Relaxed crystal structures

CsV2OS2 (P4/mmm), relaxed in r2SCAN:
{"group": "P4/mmm", "cell": {"a": 3.967, "c": 7.58}, "sites": [["Cs", "1a", 0, 0, 0], ["V", "2e", 0, 0.5, 0.5], ["O", "1b", 0, 0, 0.5], ["S", "2h", 0.5, 0.5, 0.2911]]}

CrV2O6 (P42/mnm), relaxed in r2SCAN:
{"group": "P4_2/mnm", "cell": {"a": 4.516, "c": 8.559}, "sites": [["Cr", "2a", 0, 0, 0], ["V", "4e", 0, 0, 0.3318], ["O", "4f", 0.3062, 0.3062, 0], ["O", "8j", 0.3016, 0.3016, 0.327]]}

LiV2O4 (P2/m), relaxed in r2SCAN:
{"group": "P2/m", "cell": {"a": 4.742, "b": 2.816, "c": 4.743, "beta": 91.12}, "sites": [["Li", "1c", 0, 0, 0.5], ["V", "1a", 0, 0, 0], ["V", "1h", 0.5, 0.5, 0.5], ["O", "2m", 0.3174, 0, 0.2802], ["O", "2n", 0.1726, 0.5, 0.7655]]}

MgV3O6 (R3), relaxed in r2SCAN:
{"group": "R3", "cell": {"a": 4.977, "c": 13.793}, "sites": [["Mg", "3a", 0, 0, 0.855], ["V", "3a", 0, 0, 0.6509], ["V", "3a", 0, 0, 0.3494], ["V", "3a", 0, 0, 0.1502], ["O", "9b", 0.292, -0.0192, 0.2493], ["O", "9b", 0.6796, -0.008, 0.7465]]}

V2MoO6 (P42/mnm), relaxed in r2SCAN:
{"group": "P4_2/mnm", "cell": {"a": 4.624, "c": 8.685}, "sites": [["Mo", "2a", 0, 0, 0], ["V", "4e", 0, 0, 0.3334], ["O", "4f", 0.2995, 0.2995, 0], ["O", "8j", 0.2978, 0.2978, 0.3338]]}

V2MoO6 (C2/m), relaxed in r2SCAN:
{"group": "C2/m", "cell": {"a": 8.737, "b": 6.542, "c": 7.172, "beta": 114.6}, "sites": [["Mo", "2a", 0, 0, 0], ["Mo", "2c", 0, 0, 0.5], ["V", "4i", 0.3356, 0, 0.3324], ["V", "4i", 0.3447, 0, 0.8399], ["O", "4i", 0.0998, 0, 0.7982], ["O", "4i", 0.431, 0, 0.1348], ["O", "4i", 0.7705, 0, 0.4703], ["O", "4h", 0, 0.2999, 0.5], ["O", "8j", 0.1647, 0.2022, 0.1657]]}

V2ReO6 (C2/m), relaxed in r2SCAN:
{"group": "C2/m", "cell": {"a": 8.805, "b": 6.422, "c": 7.082, "beta": 111.81}, "sites": [["Re", "2a", 0, 0, 0], ["Re", "2c", 0, 0, 0.5], ["V", "4i", 0.3336, 0, 0.3369], ["V", "4i", 0.3486, 0, 0.8429], ["O", "4i", 0.1043, 0, 0.8003], ["O", "4i", 0.4292, 0, 0.1354], ["O", "4i", 0.7681, 0, 0.4607], ["O", "4h", 0, 0.3001, 0.5], ["O", "8j", 0.1628, 0.1974, 0.1672]]}

V2TcO6 (C2/m), relaxed in r2SCAN:
{"group": "C2/m", "cell": {"a": 8.772, "b": 6.379, "c": 7.055, "beta": 111.14}, "sites": [["Tc", "2a", 0, 0, 0], ["Tc", "2c", 0, 0, 0.5], ["V", "4i", 0.3367, 0, 0.3341], ["V", "4i", 0.3374, 0, 0.8347], ["O", "4i", 0.1093, 0, 0.7997], ["O", "4i", 0.4276, 0, 0.1292], ["O", "4i", 0.7659, 0, 0.4687], ["O", "4h", 0, 0.3083, 0.5], ["O", "8j", 0.165, 0.2016, 0.1705]]}
